Relaxed structures: P21/c GeS2(001) on I4/mmm Ba2HfS4(110)

1 cell of GeS2(001) on 2 of Ba2HfS4(110), with [100] along [1-10]; the film is strained by +3.6% and −2.4% in the plane and −0.1% along its normal. The learned potential PET-MAD placed the film on the substrate, for up to three pairs of terminations. DFT then relaxed up to 6 Å on each side of the interface, with the rest of the substrate held and the rest of the film rigid, and the same atoms of each slab alone.

The interface (28 Ba, 32 Ge, 14 Hf and 120 S atoms), relaxed in r2SCAN+rVV10:
194
Lattice="6.9609 0 0 0 15.7373 0 0 0 60.48" pbc="T T F"
S 4.842 0.003 7.397
S 1.361 7.871 7.397
S 0.206 2.449 8.939
S 3.692 5.415 8.922
Hf 3.218 7.863 8.858
S 3.687 10.317 8.939
S 0.212 13.283 8.922
Hf 6.698 15.732 8.858
Ba 3.598 2.325 9.128
Ba 0.119 5.538 9.13
Ba 0.118 10.194 9.128
Ba 3.599 13.407 9.13
S 1.915 -0.001 10.449
S 5.396 7.867 10.449
S 1.929 7.857 10.844
S 5.41 15.726 10.844
Ba 0.073 2.216 12.426
S 3.504 2.57 12.408
S 0.015 5.291 12.416
Ba 3.56 5.645 12.431
Hf 6.914 7.864 12.35
Ba 3.554 10.085 12.426
S 0.023 10.439 12.408
S 3.495 13.16 12.416
Ba 0.08 13.513 12.431
Hf 3.433 15.732 12.35
S 1.74 0 14.126
S 5.221 0 14.126
S 1.74 7.869 14.126
S 5.221 7.869 14.126
Hf 0 0 15.867
Ba 3.481 2.238 15.867
S 0 2.557 15.867
S 3.481 5.312 15.867
Ba 0 5.631 15.867
Hf 3.481 7.869 15.867
Ba 0 10.107 15.867
S 3.481 10.425 15.867
S 0 13.181 15.867
Ba 3.481 13.499 15.867
S 1.74 0 17.607
S 5.221 0 17.607
S 1.74 7.869 17.607
S 5.221 7.869 17.607
Hf 3.481 0 19.347
Ba 0 2.238 19.347
S 3.481 2.557 19.347
S 0 5.312 19.347
Ba 3.481 5.631 19.347
Hf 0 7.869 19.347
Ba 3.481 10.107 19.347
S 0 10.425 19.347
S 3.481 13.181 19.347
Ba 0 13.499 19.347
S 1.74 0 21.087
S 5.221 0 21.087
S 1.74 7.869 21.087
S 5.221 7.869 21.087
Hf 0 0 22.827
Ba 3.481 2.238 22.827
S 0 2.557 22.827
S 3.481 5.312 22.827
Ba 0 5.631 22.827
Hf 3.481 7.869 22.827
Ba 0 10.107 22.827
S 3.481 10.425 22.827
S 0 13.181 22.827
Ba 3.481 13.499 22.827
S 1.74 0 24.568
S 5.221 0 24.568
S 1.74 7.869 24.568
S 5.221 7.869 24.568
Ba 3.543 10.096 26.245
S 0.018 10.42 26.24
Ba 0.064 13.505 26.239
Hf 3.445 0.029 26.329
Ba 0.077 2.244 26.275
S 3.526 2.594 26.28
S 0.045 5.297 26.29
Ba 3.548 5.66 26.251
Hf 6.939 7.834 26.347
S 3.48 13.188 26.281
S 5.39 0.01 27.846
S 1.911 7.852 27.902
S 5.367 7.811 28.218
S 1.954 0.083 28.258
Ba 0.064 10.233 29.433
S 0.223 13.283 29.545
Ba 3.565 13.461 29.545
S 3.759 10.407 29.587
Ba 3.642 2.364 29.656
S 0.146 2.497 29.654
Ba 0.124 5.612 29.74
Hf 6.745 0.002 29.771
S 3.643 5.478 29.947
Hf 3.268 7.986 29.894
S 1.353 8.1 31.278
S 4.928 15.704 31.288
S 4.899 7.652 32.206
S 2.269 11.363 32.443
S 5.869 11.368 32.497
S 5.051 4.042 32.682
S 0.837 14.547 32.914
S 1.491 2.302 32.983
Ge 4.025 5.927 33.328
S 1.809 5.731 33.373
Ge 4.054 11.54 33.785
Ge 0.62 11.006 33.937
Ge 0.513 0.654 34.117
Ge 5.364 8.447 34.317
S 5.322 0.944 34.573
Ge 1.779 3.835 34.562
Ge 5.266 3.132 34.723
S 0.529 8.923 34.713
S 4.114 13.537 34.743
Ge 1.935 13.958 34.79
S 4.801 6.577 35.348
S 3.993 9.922 35.275
S 0.808 12.267 35.747
S 1.645 0.073 35.963
S 3.487 3.585 36.003
S 0.045 3.828 35.961
S 2.396 8.943 38.197
S 5.907 8.861 38.223
S 4.563 12.308 38.286
S 1.038 5.686 38.444
S 5.18 0.106 38.463
S 1.72 2.19 38.612
Ge 4.087 14.148 39.424
S 1.883 14.467 39.386
S 5.336 3.501 39.521
Ge 0.576 3.841 39.584
Ge 4.143 8.621 39.579
Ge 0.68 9.269 39.604
Ge 5.274 1.408 40.248
Ge 1.812 0.758 40.283
S 0.622 11.359 40.329
Ge 5.382 11.705 40.278
Ge 1.872 6.279 40.436
S 4.076 6.599 40.489
S 4.239 10.055 41.25
S 0.776 7.974 41.393
S 4.926 13.554 41.414
S 0.045 1.004 41.634
S 1.393 4.442 41.578
S 3.564 1.079 41.659
S 2.473 11.368 43.918
S 5.997 11.454 43.943
S 4.658 8.016 43.996
S 5.263 4.485 44.18
S 1.111 14.63 44.168
S 1.798 2.397 44.333
S 1.968 5.861 45.093
Ge 4.171 6.182 45.142
S 5.421 1.089 45.249
Ge 0.659 0.742 45.304
Ge 0.764 11.046 45.333
Ge 4.225 11.695 45.291
Ge 5.357 3.185 45.965
Ge 1.894 3.834 45.999
Ge 5.466 8.62 45.993
S 0.707 8.958 46.065
S 4.16 13.719 46.197
Ge 1.955 14.038 46.156
S 4.318 10.267 46.966
S 5.012 6.773 47.131
S 0.859 12.345 47.119
S 1.474 0.137 47.298
S 3.646 3.518 47.374
S 0.128 3.59 47.35
S 6.04 9.009 49.729
S 2.547 9.143 49.71
S 4.681 12.403 49.786
S 5.334 0.225 49.924
S 1.194 5.84 49.886
S 1.881 2.318 50.05
S 5.502 3.615 50.928
Ge 4.232 14.275 50.882
S 2.035 14.612 50.861
Ge 0.735 3.974 50.997
Ge 4.283 8.78 51.089
Ge 0.818 9.424 51.093
Ge 1.973 0.911 51.744
Ge 5.453 1.538 51.705
S 0.745 11.51 51.825
Ge 5.506 11.835 51.789
Ge 2.027 6.409 51.884
S 4.228 6.727 51.922
S 4.388 10.187 52.794
S 0.928 8.089 52.855
S 5.059 13.714 52.882
S 1.553 4.548 52.997
S 0.214 1.136 53.098
S 3.725 1.269 53.101

The strained slab of P21/c GeS2(001) alone (32 Ge and 64 S atoms), relaxed in r2SCAN+rVV10:
96
Lattice="6.9609 0 0 0 15.7373 0 0 0 34.56" pbc="T T F"
S 2.324 11.241 6.965
S 5.833 11.355 6.97
S 4.488 7.952 7.082
S 5.124 4.41 7.221
S 0.983 14.515 7.192
S 1.665 2.306 7.281
S 5.309 0.99 8.228
S 1.826 5.758 8.157
Ge 4.023 6.088 8.195
Ge 0.545 0.659 8.284
Ge 4.076 11.582 8.332
Ge 0.597 10.958 8.365
Ge 5.239 3.072 8.977
Ge 1.774 3.705 8.992
Ge 5.317 8.523 9.076
S 0.549 8.881 9.141
S 4.013 13.617 9.221
Ge 1.816 13.957 9.19
S 4.175 10.179 10.029
S 0.714 12.269 10.147
S 4.866 6.653 10.19
S 1.367 0.095 10.288
S 3.517 3.363 10.374
S 0.013 3.468 10.356
S 5.915 8.905 12.721
S 2.403 8.986 12.695
S 4.57 12.351 12.783
S 1.046 5.729 12.941
S 5.187 0.15 12.961
S 1.728 2.233 13.109
Ge 4.095 14.191 13.921
S 1.891 14.51 13.883
S 5.343 3.544 14.018
Ge 0.584 3.884 14.082
Ge 4.15 8.664 14.077
Ge 0.688 9.312 14.101
Ge 5.282 1.451 14.746
Ge 1.82 0.802 14.78
S 0.629 11.403 14.826
Ge 5.39 11.749 14.775
Ge 1.879 6.322 14.933
S 4.084 6.642 14.987
S 4.247 10.098 15.747
S 0.784 8.017 15.891
S 4.934 13.598 15.911
S 0.052 1.047 16.131
S 1.4 4.486 16.075
S 3.571 1.122 16.156
S 2.481 11.412 18.415
S 6.004 11.497 18.44
S 4.666 8.059 18.494
S 5.271 4.528 18.678
S 1.119 14.673 18.665
S 1.806 2.441 18.83
S 1.975 5.904 19.59
Ge 4.179 6.225 19.639
S 5.428 1.133 19.747
Ge 0.667 0.785 19.802
Ge 0.772 11.089 19.83
Ge 4.233 11.739 19.788
Ge 5.364 3.228 20.463
Ge 1.902 3.878 20.497
Ge 5.474 8.664 20.49
S 0.715 9.002 20.563
S 4.167 13.762 20.695
Ge 1.963 14.081 20.653
S 4.326 10.31 21.463
S 5.02 6.816 21.628
S 0.867 12.389 21.617
S 1.482 0.18 21.795
S 0.135 3.633 21.848
S 3.653 3.561 21.871
S 6.048 9.053 24.226
S 2.555 9.187 24.207
S 4.688 12.446 24.284
S 5.342 0.268 24.421
S 1.202 5.884 24.384
S 1.889 2.361 24.547
S 5.51 3.659 25.425
Ge 4.24 14.319 25.379
S 2.043 14.656 25.358
Ge 0.743 4.018 25.495
Ge 4.291 8.823 25.587
Ge 0.825 9.467 25.59
Ge 1.98 0.954 26.242
Ge 5.461 1.581 26.202
S 0.753 11.553 26.322
Ge 5.514 11.878 26.287
Ge 2.035 6.453 26.381
S 4.235 6.771 26.419
S 4.395 10.231 27.291
S 0.936 8.132 27.352
S 5.067 13.758 27.379
S 1.561 4.592 27.495
S 0.222 1.179 27.596
S 3.732 1.312 27.598
